Relaxed point defects in Si4O8Se (P1)

Each is one defect in a periodic cell, named by the atoms that it adds and removes. Nearby atoms may have rearranged, and its site needn't be the most stable one. Unless it was free, the lattice is the bulk crystal's, which may come from another functional.

One Si vacancy (O48Se6Si23, charge -2, atomic moments summing to 1.7 μB), loosely relaxed in r2SCAN:
77
Lattice="-0.033 -0.0465 -10.0424 2.1916 -10.9131 -0.0433 -11.2043 -0.0039 -0.0365" pbc="T T T"
O -2.183 -3.178 -10.051
O -6.498 -7.952 -9.948
O -0.032 -5.447 -9.947
O -5.869 -0.351 -9.949
O -2.576 -7.045 -9.816
O 0.067 -7.74 -9.694
O -7.106 -3.333 -9.64
O -1.865 -9.465 -9.261
Se -10.975 -0.87 -9.293
Si -1.391 -7.896 -9.076
O -8.42 -6.175 -9.099
O -3.466 -1.063 -9.089
Si -2.473 -10.905 -8.976
O -5.838 -5.633 -8.977
O -4.585 -3.403 -8.986
Si -6.991 -6.813 -8.862
Si -3.175 -2.644 -8.913
Si -6.02 -4.063 -8.697
Se -8.766 -10.083 -7.699
O -1.631 -7.606 -7.479
O -2.489 -2.871 -7.486
O -6.734 -7.549 -7.43
O -5.297 -0.12 -7.446
O -6.455 -3.782 -7.155
O -9.576 -6.099 -7.122
O -5.374 -9.756 -6.879
O -4.187 -7.449 -6.701
O -2.684 -5.34 -6.62
O -0.334 -4.09 -6.611
Si -5.603 -8.192 -6.508
Si -2.676 -6.94 -6.459
O -9.041 -3.507 -6.468
O -7.424 -1.418 -6.51
Si -6.571 -0.052 -6.456
Si -10.072 -4.786 -6.365
Si -1.917 -3.933 -6.423
Si -7.537 -3.011 -6.227
Se 0.949 -10.773 -6.001
O -3.785 -10.673 -5.023
O -6.128 -8.087 -4.981
O -2.359 -3.353 -4.974
O -2.279 -7.328 -4.94
O 0.973 -5.231 -4.75
O -7.135 -3.25 -4.676
O -3.913 -1.274 -4.318
Se 0.039 -1.048 -4.346
O -8.549 -7.192 -4.207
O -6.388 -5.691 -3.971
Si -2.625 -10.917 -3.927
O 0.106 -7.616 -3.866
Si -6.968 -7.196 -3.926
Si -3.418 -2.767 -3.913
O -1.65 -9.631 -3.83
Si 1.257 -6.471 -3.758
O -4.711 -3.729 -3.811
Si -1.446 -8.018 -3.744
Si -6.261 -4.125 -3.638
Se -8.567 -10.37 -2.734
O -6.745 -7.873 -2.489
O -2.704 -2.69 -2.48
O -5.57 -0.296 -2.488
O -2.02 -7.529 -2.328
O -9.869 -5.881 -2.302
O -6.801 -3.837 -2.149
O -0.436 -3.901 -1.932
O -2.832 -5.126 -1.63
O -4.464 -7.185 -1.525
Si -1.976 -3.752 -1.487
O -5.259 -9.732 -1.394
O -7.679 -1.484 -1.376
Si -5.715 -8.176 -1.292
Si -2.942 -6.696 -1.294
Si -6.66 -0.224 -1.287
Si 0.755 -4.803 -1.171
O -9.238 -3.677 -1.058
Se 1.123 -10.752 -0.962
Si -7.746 -3.095 -1.049

One O vacancy (O47Se6Si24, charge -1, atomic moments summing to 0.6 μB), loosely relaxed in r2SCAN:
77
Lattice="-0.033 -0.0465 -10.0424 2.1916 -10.9131 -0.0433 -11.2043 -0.0039 -0.0365" pbc="T T T"
O -3.673 -10.761 -10.028
O -6.458 -8.257 -9.894
O 0.741 -5.418 -9.896
O -2.319 -3.379 -9.891
O -1.955 -7.144 -9.726
O -7.122 -3.264 -9.7
Se -0.289 -0.974 -9.447
O -1.44 -9.571 -9.193
O -3.869 -1.328 -9.234
O -8.769 -7.251 -9.14
O -6.555 -5.753 -9.119
Si -2.423 -10.834 -8.997
O -4.683 -3.863 -8.966
Si -7.182 -7.235 -8.872
Si -3.432 -2.832 -8.867
Si 0.949 -6.636 -8.806
Si -0.998 -8.051 -8.675
Si -6.238 -4.22 -8.746
Se -8.665 -10.396 -7.86
O -3.084 -10.872 -7.522
O -6.817 -7.66 -7.357
O 1.098 -5.837 -7.389
O -2.812 -2.849 -7.378
O -1.765 -7.761 -7.244
O -6.621 -3.922 -7.201
Se 0.658 -9.443 -6.865
O -5.355 -9.763 -6.707
O -2.657 -5.344 -6.657
O -7.35 -1.444 -6.696
O -4.307 -7.352 -6.593
O -0.471 -3.861 -6.629
O -9.123 -3.467 -6.611
Si -6.52 -0.075 -6.461
Si -5.658 -8.213 -6.385
Si -10.265 -4.603 -6.416
Si -2.061 -3.871 -6.383
Si -2.776 -6.916 -6.33
Si -7.61 -2.99 -6.314
O -3.706 -10.917 -5.016
O -6.181 -8.081 -4.863
O 1.024 -5.215 -4.888
O -2.334 -3.421 -4.866
O -2.408 -7.151 -4.767
O -7.269 -3.193 -4.748
Se -10.505 -1.178 -4.373
O -3.664 -1.225 -4.221
O -1.608 -9.556 -4.07
O -8.532 -7.149 -4.082
O -6.419 -5.581 -4.118
Si -2.472 -10.911 -3.973
O -4.779 -3.583 -3.976
O 0.065 -7.48 -3.881
Si -3.393 -2.767 -3.854
Si -6.937 -7.083 -3.848
Si 1.26 -6.398 -3.813
Si -6.302 -4.023 -3.755
Si -1.463 -7.983 -3.746
Se -8.27 -10.481 -2.886
O -5.322 -0.182 -2.466
O -9.877 -5.701 -2.399
O -2.813 -2.884 -2.361
O -6.542 -7.474 -2.339
O -1.959 -7.762 -2.233
O -6.741 -3.753 -2.226
O -5.236 -9.659 -1.741
O -0.47 -3.894 -1.646
O -2.674 -5.348 -1.52
O -7.46 -1.345 -1.418
Si -6.51 -0.034 -1.383
Se 1.092 -10.635 -1.339
Si -10.275 -4.599 -1.291
Si -2.051 -3.873 -1.345
Si -5.595 -8.17 -1.234
O -9.159 -3.427 -1.242
Si -7.631 -2.928 -1.15
Si -2.686 -6.901 -1.074
O -4.238 -7.34 -0.995

One Se vacancy (O48Se5Si24, charge -2), loosely relaxed in r2SCAN:
77
Lattice="-0.033 -0.0465 -10.0424 2.1916 -10.9131 -0.0433 -11.2043 -0.0039 -0.0365" pbc="T T T"
O -3.746 -10.719 -9.978
O -6.225 -8.214 -9.896
O 0.954 -5.227 -9.931
O -2.291 -3.355 -9.855
O -2.461 -7.192 -9.763
O -7.253 -3.351 -9.742
O -8.579 -7.199 -9.332
O -3.87 -1.275 -9.29
O -6.399 -5.737 -9.06
O -4.728 -3.741 -9.106
Se -0.212 -0.452 -9.058
O -1.603 -9.548 -8.987
O 0.034 -7.485 -8.955
Si -2.507 -10.876 -8.943
Si -7.028 -7.222 -8.91
Si 1.253 -6.442 -8.911
Si -3.434 -2.776 -8.885
Si -6.238 -4.161 -8.779
Si -1.481 -7.965 -8.728
O -9.732 -5.831 -7.47
O -6.83 -7.709 -7.388
O -2.959 -2.83 -7.365
O -5.304 -0.137 -7.415
O -1.946 -7.603 -7.23
O -6.599 -3.798 -7.246
O -0.467 -4.174 -6.894
O -5.217 -9.661 -6.706
O -7.462 -1.381 -6.591
O -4.421 -7.135 -6.503
O -2.711 -5.141 -6.5
Si -10.212 -4.637 -6.482
O -9.103 -3.467 -6.533
Si -5.663 -8.155 -6.366
Si -1.919 -3.604 -6.365
Si -6.544 -0.073 -6.388
Si -2.876 -6.689 -6.251
Si -7.605 -2.956 -6.282
Se -0.706 -1.204 -6.247
O -3.754 -10.913 -4.936
O -6.251 -8.098 -4.865
O 0.926 -5.23 -4.947
O -2.209 -3.422 -4.763
O -7.152 -3.221 -4.753
O -2.481 -7.123 -4.73
Se -10.596 -1.447 -4.338
O -8.603 -7.101 -4.204
O -3.733 -1.263 -4.231
O -1.648 -9.549 -4.092
O 0.022 -7.499 -3.962
O -6.425 -5.631 -4.029
O -4.67 -3.7 -3.985
Si -2.479 -10.921 -3.939
Si -7.036 -7.117 -3.86
Si 1.186 -6.391 -3.869
Si -1.503 -7.977 -3.769
Si -3.339 -2.779 -3.841
Si -6.209 -4.062 -3.75
Se -8.619 -10.494 -2.921
O -9.962 -5.708 -2.447
O -5.26 -0.158 -2.397
O -6.807 -7.609 -2.344
O -2.827 -2.799 -2.313
O -1.946 -7.722 -2.235
O -6.606 -3.703 -2.225
O -5.188 -9.636 -1.821
O -2.627 -5.266 -1.551
O -0.455 -3.834 -1.646
O -4.399 -7.148 -1.475
O -9.106 -3.375 -1.51
Si -4.307 -10.92 -1.416
Si -5.652 -8.164 -1.37
Si -10.239 -4.511 -1.392
O -7.417 -1.328 -1.422
Si -2.025 -3.778 -1.326
Si -2.843 -6.82 -1.242
Si -7.6 -2.912 -1.218
Se 1.029 -10.579 -1.095

One Se vacancy (O48Se5Si24, charge -4), loosely relaxed in r2SCAN:
77
Lattice="-0.033 -0.0465 -10.0424 2.1916 -10.9131 -0.0433 -11.2043 -0.0039 -0.0365" pbc="T T T"
O 0.971 -5.394 -9.979
O -6.024 -0.12 -9.895
O -6.142 -8.084 -9.8
O -2.374 -7.011 -9.795
O -2.187 -3.335 -9.774
Se -9.897 -2.132 -9.783
O -7.186 -3.228 -9.712
O -1.813 -9.514 -9.197
O -8.555 -7.171 -9.183
O -3.758 -1.227 -9.15
O 0.06 -7.631 -8.985
O -6.409 -5.634 -8.997
O -4.657 -3.678 -8.962
Si -2.569 -10.918 -8.94
Si 1.211 -6.509 -8.866
Si -1.499 -7.975 -8.836
Si -7 -7.13 -8.816
Si -6.21 -4.046 -8.755
Si -3.324 -2.752 -8.832
Se -8.975 -10.734 -7.85
O -10.011 -5.783 -7.458
O -5.358 -0.056 -7.393
O -1.932 -7.689 -7.305
O -6.839 -7.568 -7.276
O -2.795 -2.795 -7.305
O -6.555 -3.722 -7.194
O -5.305 -9.632 -6.67
O -4.395 -7.168 -6.626
O -2.633 -5.26 -6.572
O -0.434 -3.877 -6.572
O -9.051 -3.511 -6.458
O -7.473 -1.358 -6.485
Si -4.403 -10.932 -6.392
Si -10.225 -4.604 -6.37
Si -5.676 -8.111 -6.317
Si -2.859 -6.82 -6.319
Si -2.016 -3.78 -6.311
Si -7.57 -2.943 -6.198
Se 0.992 -9.711 -6.127
O -3.801 -10.777 -4.905
O 0.999 -5.282 -4.868
O -6.065 -7.928 -4.769
O -2.529 -7.188 -4.79
O -2.296 -3.332 -4.8
O -7.148 -3.191 -4.669
O -8.509 -7.176 -4.28
O -3.863 -1.247 -4.288
Se 1.766 -10.668 -4.058
O -0.024 -7.55 -4.126
Si -2.55 -10.899 -3.88
O -1.765 -9.503 -3.862
Si 1.235 -6.577 -3.912
O -4.702 -3.697 -3.889
Si -6.995 -7.068 -3.759
O -6.525 -5.528 -3.754
Si -3.404 -2.722 -3.796
Si -1.53 -7.925 -3.742
Si -6.265 -3.94 -3.519
O -9.946 -6.171 -2.4
O -5.319 -0.233 -2.353
O -6.776 -7.65 -2.267
O -1.904 -7.392 -2.269
O -2.8 -2.644 -2.327
O -6.595 -3.4 -2.065
O -8.919 -3.919 -1.884
O -0.455 -4.351 -1.843
O -5.058 -9.537 -1.661
O -7.643 -1.235 -1.604
O -2.741 -4.939 -1.464
Si -10.187 -4.834 -1.502
O -4.353 -7.013 -1.443
Se -0.299 -1.441 -1.359
Si -6.588 -0.078 -1.359
Si -5.565 -8.064 -1.282
Si -1.743 -3.441 -1.332
Si -2.816 -6.497 -1.248
Si -7.954 -2.799 -1.093

One Se vacancy (O48Se5Si24, charge -1, atomic moments summing to 0.6 μB), loosely relaxed in r2SCAN:
77
Lattice="-0.033 -0.0465 -10.0424 2.1916 -10.9131 -0.0433 -11.2043 -0.0039 -0.0365" pbc="T T T"
O -3.752 -10.789 -9.982
O -6.296 -8.233 -9.913
O 0.89 -5.174 -9.908
O -2.282 -3.331 -9.909
O -7.213 -3.358 -9.753
O -2.5 -7.216 -9.748
O -8.606 -7.092 -9.294
O -3.834 -1.289 -9.255
O -1.578 -9.593 -9.069
O -6.352 -5.762 -9.086
O -4.707 -3.761 -9.059
Si -2.512 -10.898 -8.953
O 0.015 -7.496 -9.015
Si -7.048 -7.214 -8.916
Si 1.188 -6.403 -8.9
Si -3.417 -2.799 -8.903
Si -1.482 -8.017 -8.772
Si -6.228 -4.192 -8.782
Se -8.909 -10.614 -8.596
O -6.855 -7.709 -7.397
O -9.935 -5.808 -7.441
O -2.857 -2.874 -7.4
O -5.311 -0.108 -7.421
O -1.928 -7.744 -7.242
O -6.637 -3.879 -7.249
O -0.492 -3.942 -6.79
O -5.33 -9.755 -6.73
O -2.718 -5.326 -6.59
O -7.418 -1.448 -6.586
O -4.427 -7.287 -6.501
O -9.13 -3.471 -6.516
Si -5.729 -8.24 -6.377
Si -10.279 -4.595 -6.429
Si -2.054 -3.858 -6.415
Si -6.563 -0.098 -6.4
Si -2.888 -6.886 -6.265
Si -7.607 -3.013 -6.277
Se -0.759 -0.263 -6.324
O -3.765 -10.884 -4.952
O -6.313 -8.16 -4.878
O 0.833 -5.21 -4.906
O -2.237 -3.357 -4.898
O -2.468 -7.18 -4.733
O -7.18 -3.296 -4.746
Se -10.631 -1.177 -4.533
O -3.746 -1.263 -4.266
O -8.612 -7.046 -4.226
O -1.621 -9.581 -4.066
O -6.364 -5.682 -4.04
O -4.665 -3.719 -4.042
Si -2.497 -10.926 -3.949
O 0.026 -7.521 -3.92
Si -7.046 -7.139 -3.873
Si 1.165 -6.386 -3.85
Si -3.356 -2.779 -3.899
Si -6.196 -4.111 -3.759
Si -1.494 -8.012 -3.74
Se -8.37 -10.521 -2.813
O -6.822 -7.635 -2.359
O -9.972 -5.733 -2.415
O -2.799 -2.828 -2.391
O -5.269 -0.19 -2.409
O -1.972 -7.75 -2.219
O -6.575 -3.736 -2.233
O -5.177 -9.641 -1.799
O -0.44 -3.803 -1.692
O -2.604 -5.286 -1.558
O -4.429 -7.137 -1.461
O -9.085 -3.4 -1.511
Si -5.671 -8.171 -1.37
Si -10.242 -4.511 -1.392
Si -2.012 -3.791 -1.373
O -7.425 -1.352 -1.443
Si -6.505 -0.032 -1.381
Si -2.867 -6.834 -1.233
Si -7.573 -2.939 -1.233
Se 1.415 -10.78 -0.869

One Se vacancy (O48Se5Si24, charge -3, atomic moments summing to 0.6 μB), loosely relaxed in r2SCAN:
77
Lattice="-0.033 -0.0465 -10.0424 2.1916 -10.9131 -0.0433 -11.2043 -0.0039 -0.0365" pbc="T T T"
O 0.941 -5.365 -9.984
O -6.021 -0.119 -9.894
O -6.159 -8.065 -9.822
O -2.367 -7.013 -9.818
O -2.218 -3.365 -9.769
Se -9.888 -2.066 -9.77
O -7.217 -3.211 -9.692
O -1.793 -9.515 -9.208
O -8.565 -7.149 -9.196
O -3.738 -1.214 -9.143
O 0.07 -7.626 -8.977
O -6.414 -5.613 -9
O -4.684 -3.649 -8.952
Si -2.563 -10.911 -8.945
Si -1.496 -7.971 -8.854
Si 1.203 -6.479 -8.876
Si -7.004 -7.104 -8.835
Si -3.34 -2.751 -8.825
Si -6.231 -4.028 -8.74
Se -8.75 -10.643 -7.756
O -10.01 -5.767 -7.459
O -5.343 -0.036 -7.393
O -1.927 -7.703 -7.318
O -6.843 -7.574 -7.302
O -2.789 -2.788 -7.304
O -6.569 -3.721 -7.177
O -5.309 -9.626 -6.679
O -4.392 -7.161 -6.643
O -2.616 -5.269 -6.584
O -0.434 -3.848 -6.569
O -7.466 -1.342 -6.489
Si -4.393 -10.918 -6.397
Si -10.227 -4.581 -6.372
O -9.059 -3.482 -6.446
Si -5.673 -8.1 -6.339
Si -2.853 -6.828 -6.334
Si -2.02 -3.786 -6.311
Si -7.572 -2.925 -6.184
Se 1.009 -10.099 -6.038
O -3.796 -10.753 -4.908
O 0.995 -5.275 -4.875
O -6.086 -7.915 -4.797
O -2.519 -7.213 -4.809
O -2.312 -3.341 -4.802
O -7.15 -3.159 -4.652
O -8.535 -7.211 -4.273
O -3.871 -1.254 -4.29
O 0.003 -7.583 -4.156
Se -0.36 -0.023 -3.974
Si -2.552 -10.899 -3.881
O -1.715 -9.527 -3.881
Si 1.224 -6.56 -3.914
O -4.711 -3.708 -3.87
Si -1.514 -7.939 -3.762
Si -7.008 -7.062 -3.775
O -6.566 -5.518 -3.768
Si -3.417 -2.732 -3.793
Si -6.278 -3.937 -3.515
O -9.975 -6.146 -2.406
O -5.317 -0.218 -2.354
O -6.781 -7.658 -2.291
O -1.885 -7.4 -2.292
O -2.794 -2.631 -2.33
O -6.596 -3.417 -2.048
O -0.452 -4.277 -1.857
O -8.94 -3.879 -1.871
O -5.071 -9.54 -1.662
O -7.639 -1.235 -1.605
O -4.349 -7.02 -1.469
O -2.734 -4.953 -1.496
Si -10.204 -4.803 -1.507
Si -6.587 -0.072 -1.358
Si -5.57 -8.06 -1.3
Si -2.812 -6.512 -1.274
Si -1.784 -3.463 -1.324
Se -0.382 -1.372 -1.198
Si -7.934 -2.795 -1.095

One Se vacancy (O48Se5Si24, charge +1, atomic moments summing to 0.6 μB), loosely relaxed in r2SCAN:
77
Lattice="-0.033 -0.0465 -10.0424 2.1916 -10.9131 -0.0433 -11.2043 -0.0039 -0.0365" pbc="T T T"
O -3.784 -10.867 -10.081
O -6.357 -8.206 -10.018
O 0.862 -5.193 -9.999
O -2.251 -3.312 -10.015
O -2.513 -7.18 -9.848
O -7.231 -3.339 -9.84
O -3.75 -1.242 -9.392
O -8.639 -7.107 -9.324
Se 1.596 -10.349 -9.239
O -1.636 -9.578 -9.151
Si -2.533 -10.925 -9.063
O 0.009 -7.548 -9.102
O -6.375 -5.722 -9.149
O -4.699 -3.708 -9.14
Si -7.056 -7.173 -8.995
Si 1.149 -6.402 -8.967
Si -3.393 -2.771 -9.01
Si -1.532 -7.993 -8.857
Si -6.22 -4.148 -8.864
Se -10.505 -1.152 -8.904
O -6.865 -7.724 -7.496
O -10.019 -5.797 -7.515
O -2.795 -2.801 -7.515
O -5.314 -0.201 -7.532
O -1.943 -7.703 -7.328
O -6.602 -3.812 -7.333
O -5.302 -9.742 -6.9
O -0.479 -3.843 -6.825
O -2.712 -5.276 -6.665
O -9.123 -3.451 -6.651
O -4.434 -7.25 -6.599
O -7.474 -1.419 -6.599
Si -5.709 -8.235 -6.493
Si -10.284 -4.565 -6.505
Si -2.062 -3.811 -6.495
Si -6.556 -0.091 -6.504
Si -2.9 -6.839 -6.349
Si -7.598 -3.008 -6.346
O -3.761 -10.806 -5.065
O -6.313 -8.218 -4.996
O 0.875 -5.162 -4.972
O -2.254 -3.268 -4.991
O -2.468 -7.138 -4.821
O -7.211 -3.349 -4.816
Se -10.612 -0.639 -4.455
O -8.602 -7.081 -4.335
O -3.772 -1.227 -4.339
O -1.591 -9.55 -4.146
O -6.32 -5.736 -4.141
O -4.687 -3.698 -4.076
Si -2.511 -10.873 -4.045
O 0.045 -7.509 -4.041
Si -7.028 -7.177 -3.993
Si 1.192 -6.379 -3.957
Si -3.39 -2.747 -3.973
Si -1.489 -7.97 -3.841
Si -6.206 -4.162 -3.841
O -6.865 -7.726 -2.486
O -9.932 -5.773 -2.499
O -2.771 -2.784 -2.483
O -5.296 -0.099 -2.508
O -1.922 -7.702 -2.305
O -6.63 -3.864 -2.308
Se -10.63 -0.713 -2.292
O -5.335 -9.743 -1.832
O -0.47 -3.878 -1.825
O -4.426 -7.257 -1.6
O -2.717 -5.273 -1.648
O -9.131 -3.399 -1.604
O -7.421 -1.418 -1.633
Se 1.385 -9.872 -1.519
Si -5.715 -8.217 -1.469
Si -10.257 -4.556 -1.493
Si -2.049 -3.817 -1.479
Si -6.54 -0.068 -1.485
Si -2.895 -6.84 -1.341
Si -7.583 -2.997 -1.338

One interstitial Si atom (O48Se6Si25, charge +2), loosely relaxed in r2SCAN:
79
Lattice="-0.033 -0.0465 -10.0424 2.1916 -10.9131 -0.0433 -11.2043 -0.0039 -0.0365" pbc="T T T"
O -3.734 -10.783 -9.971
O -6.314 -8.204 -10.006
O 0.902 -5.149 -9.982
O -2.227 -3.319 -9.939
O -2.491 -7.261 -9.763
O -7.194 -3.341 -9.845
O -8.606 -7.096 -9.343
O -3.765 -1.278 -9.28
O -1.513 -9.607 -9.053
O 0.048 -7.492 -9.052
O -4.673 -3.748 -9.104
Si -2.458 -10.902 -8.985
Si -7.044 -7.176 -8.996
Si 1.197 -6.369 -8.968
O -6.358 -5.725 -9.042
Si -6.203 -4.141 -8.855
Si -3.379 -2.806 -8.935
Se -0.053 -1.285 -8.868
Si -1.45 -8.011 -8.786
Si -8.658 -0.191 -8.09
O -6.854 -7.808 -7.511
O -9.904 -5.749 -7.517
O -2.821 -2.846 -7.424
O -5.268 -0.144 -7.432
Se -8.668 -10.471 -7.322
O -6.618 -3.697 -7.345
O -1.866 -7.748 -7.246
O -5.338 -9.79 -6.803
O -0.486 -3.893 -6.799
O -7.596 -1.276 -6.722
O -4.382 -7.329 -6.639
O -2.708 -5.325 -6.62
O -9.168 -3.358 -6.624
Si -5.709 -8.183 -6.456
Si -10.268 -4.565 -6.492
Si -2.061 -3.863 -6.432
Si -7.64 -2.956 -6.368
Si -6.45 -0.064 -6.376
Si -2.858 -6.887 -6.307
Se -0.895 -0.243 -5.282
O -6.3 -8.125 -4.973
O 0.944 -5.16 -4.965
O -3.76 -10.923 -4.923
O -2.225 -3.345 -4.914
O -7.159 -3.109 -4.851
O -2.538 -7.204 -4.758
O -8.645 -7.15 -4.266
O -3.707 -1.263 -4.263
O -6.521 -5.597 -4.209
O -1.591 -9.578 -4.123
O -4.69 -3.719 -4.123
O -0.016 -7.455 -4.017
Si -7.066 -7.1 -3.965
Si -2.446 -10.924 -3.925
Si 1.175 -6.374 -3.916
Si -6.239 -4.05 -3.87
Si -3.373 -2.812 -3.917
Si -1.513 -7.993 -3.78
Se -10.807 -1.354 -3.78
O -6.764 -7.608 -2.47
O -9.941 -5.707 -2.487
O -2.826 -2.866 -2.407
O -5.209 -0.154 -2.389
O -6.61 -3.696 -2.346
Se -8.173 -10.593 -2.218
O -1.961 -7.795 -2.244
O -5.145 -9.614 -1.83
O -0.418 -3.75 -1.759
O -2.506 -5.318 -1.569
O -9.1 -3.333 -1.593
O -4.398 -7.09 -1.487
Si -10.226 -4.49 -1.468
O -7.41 -1.309 -1.494
Si -4.278 -10.915 -1.436
Si -5.629 -8.119 -1.447
Si -1.99 -3.81 -1.406
Si -2.825 -6.852 -1.251
Si -7.57 -2.906 -1.318
Se 1.33 -10.839 -0.64

One interstitial Si atom (O48Se6Si25, charge -2), loosely relaxed in r2SCAN:
79
Lattice="-0.033 -0.0465 -10.0424 2.1916 -10.9131 -0.0433 -11.2043 -0.0039 -0.0365" pbc="T T T"
O -6.29 -8.078 -9.971
O -3.167 -7.701 -9.951
O -2.44 -3.45 -9.939
O -7.124 -3.116 -9.855
O -6.092 -0.087 -9.894
O -9.353 -4.947 -9.842
Si -0.608 -6.268 -9.365
O -3.846 -1.382 -9.269
Se -0.049 -1.156 -9.341
O -1.708 -9.718 -9.165
O -6.529 -5.612 -9.089
Si -1.85 -8.081 -8.98
O -8.577 -7.278 -8.922
Si -6.991 -7.138 -8.861
Si -3.456 -2.891 -8.861
Si -4.787 -0.125 -8.934
Si -6.386 -4.043 -8.776
O -4.797 -3.773 -8.785
Si -9.709 -6.101 -8.721
Se -8.382 -10.65 -7.725
O -2.322 -7.971 -7.399
O -6.536 -7.613 -7.398
O -2.741 -2.934 -7.417
O -5.309 -0.311 -7.411
O -6.959 -3.676 -7.312
O -9.39 -5.428 -7.25
O -5.047 -9.604 -6.694
O -0.327 -3.794 -6.71
O -2.426 -5.422 -6.566
Si -1.916 -3.903 -6.434
Si -5.554 -8.139 -6.265
O -7.503 -1.276 -6.32
Si -6.455 -0.05 -6.314
Si -2.767 -6.952 -6.246
Si -10.17 -4.494 -6.204
O -4.365 -7.075 -6.077
Si -7.605 -2.872 -6.08
Se 1.156 -10.655 -6.032
O -9.137 -3.298 -5.842
O -3.585 -10.793 -4.907
O -6.333 -8.237 -4.859
O -2.081 -7.379 -4.861
O 0.596 -5.405 -4.908
O -2.213 -3.389 -4.936
O -6.765 -3.185 -4.749
O -8.665 -7.162 -4.44
Se -0.148 -1.083 -4.261
O -6.498 -5.72 -4.05
O -3.842 -1.471 -4.111
O -1.347 -9.76 -3.948
Si -7.145 -7.194 -3.925
O -4.499 -4.045 -3.864
Si 1.218 -6.425 -3.801
Si -3.291 -2.967 -3.823
Si -4.584 -0.082 -3.794
Si -1.35 -8.156 -3.662
Si -6.096 -4.204 -3.695
O 0.147 -7.608 -3.541
Se -8.495 -10.468 -2.687
O -9.493 -5.566 -2.598
O -7.033 -7.759 -2.413
O -2.601 -2.991 -2.392
O -2.194 -7.926 -2.316
O -5.242 -0.091 -2.325
O -6.555 -3.779 -2.218
O -4.645 -7.042 -1.859
O -5.232 -9.626 -1.724
O -7.468 -1.339 -1.688
O -9.14 -3.357 -1.624
Si -5.779 -8.129 -1.46
O -2.617 -5.441 -1.542
O -0.329 -3.831 -1.483
Si -3.095 -6.967 -1.376
Si -6.564 -0.049 -1.386
Si -10.136 -4.769 -1.268
Si -1.913 -3.987 -1.306
Si -7.649 -2.926 -1.337
Se 1.123 -10.58 -0.911
O 0.068 -6.162 -0.891

One interstitial Si atom (O48Se6Si25, charge -1, atomic moments summing to 0.4 μB), loosely relaxed in r2SCAN:
79
Lattice="-0.033 -0.0465 -10.0424 2.1916 -10.9131 -0.0433 -11.2043 -0.0039 -0.0365" pbc="T T T"
O -6.266 -8.062 -9.99
O -3.195 -7.597 -9.949
O -2.369 -3.544 -9.854
O -7.153 -3.102 -9.867
O -6.084 -0.172 -9.93
O -9.454 -4.885 -9.805
Si -0.424 -6.609 -9.393
O -3.762 -1.375 -9.283
Se 0.019 -1.15 -9.309
O -1.783 -9.718 -9.206
O -6.504 -5.575 -9.114
Si -1.973 -8.122 -8.983
Si -4.79 -0.179 -8.965
O -8.525 -7.217 -8.925
Si -6.929 -7.107 -8.879
Si -6.377 -4.004 -8.793
O -4.793 -3.718 -8.814
Si -3.419 -2.89 -8.84
Si -9.634 -6.054 -8.688
Se -8.428 -10.582 -7.692
O -2.347 -7.971 -7.405
O -6.485 -7.587 -7.422
O -2.751 -2.926 -7.371
O -5.308 -0.347 -7.443
O -6.959 -3.663 -7.326
O -9.426 -5.435 -7.207
O -5.018 -9.594 -6.717
O -0.338 -3.805 -6.696
O -2.407 -5.43 -6.625
Si -1.926 -3.905 -6.396
Si -5.542 -8.142 -6.267
O -7.503 -1.266 -6.331
Si -6.443 -0.052 -6.336
Si -2.766 -6.943 -6.235
Si -10.178 -4.468 -6.159
Si -7.604 -2.86 -6.088
Se 1.134 -10.739 -5.99
O -4.354 -7.077 -6.041
O -9.144 -3.268 -5.851
O -3.556 -10.779 -4.941
O -6.36 -8.252 -4.887
O -2.035 -7.364 -4.876
O -2.207 -3.445 -4.879
O 0.611 -5.361 -4.846
O -6.782 -3.194 -4.751
O -8.674 -7.141 -4.424
O -3.813 -1.46 -4.151
Se -0.068 -1.108 -4.239
O -6.487 -5.735 -4.06
O -1.337 -9.748 -3.94
Si -7.145 -7.203 -3.937
Si 1.219 -6.416 -3.763
O -4.514 -4.027 -3.845
Si -3.304 -2.955 -3.803
Si -4.568 -0.079 -3.818
Si -1.344 -8.149 -3.653
Si -6.109 -4.213 -3.698
O 0.147 -7.594 -3.498
Se -8.532 -10.464 -2.679
O -9.518 -5.596 -2.519
O -7.04 -7.791 -2.432
O -5.235 -0.107 -2.354
O -2.203 -7.907 -2.312
O -2.662 -2.934 -2.336
O -6.594 -3.812 -2.222
O -4.66 -7.038 -1.897
O -7.475 -1.35 -1.754
O -5.208 -9.632 -1.721
O -2.636 -5.409 -1.554
O -9.168 -3.338 -1.621
Si -5.778 -8.14 -1.485
O -0.358 -3.821 -1.516
Si -3.12 -6.927 -1.416
Si -7.662 -2.921 -1.356
Si -6.56 -0.076 -1.423
Si -10.164 -4.709 -1.268
Si -1.942 -3.956 -1.308
Se 1.113 -10.698 -0.92
O -0.049 -6.127 -0.874
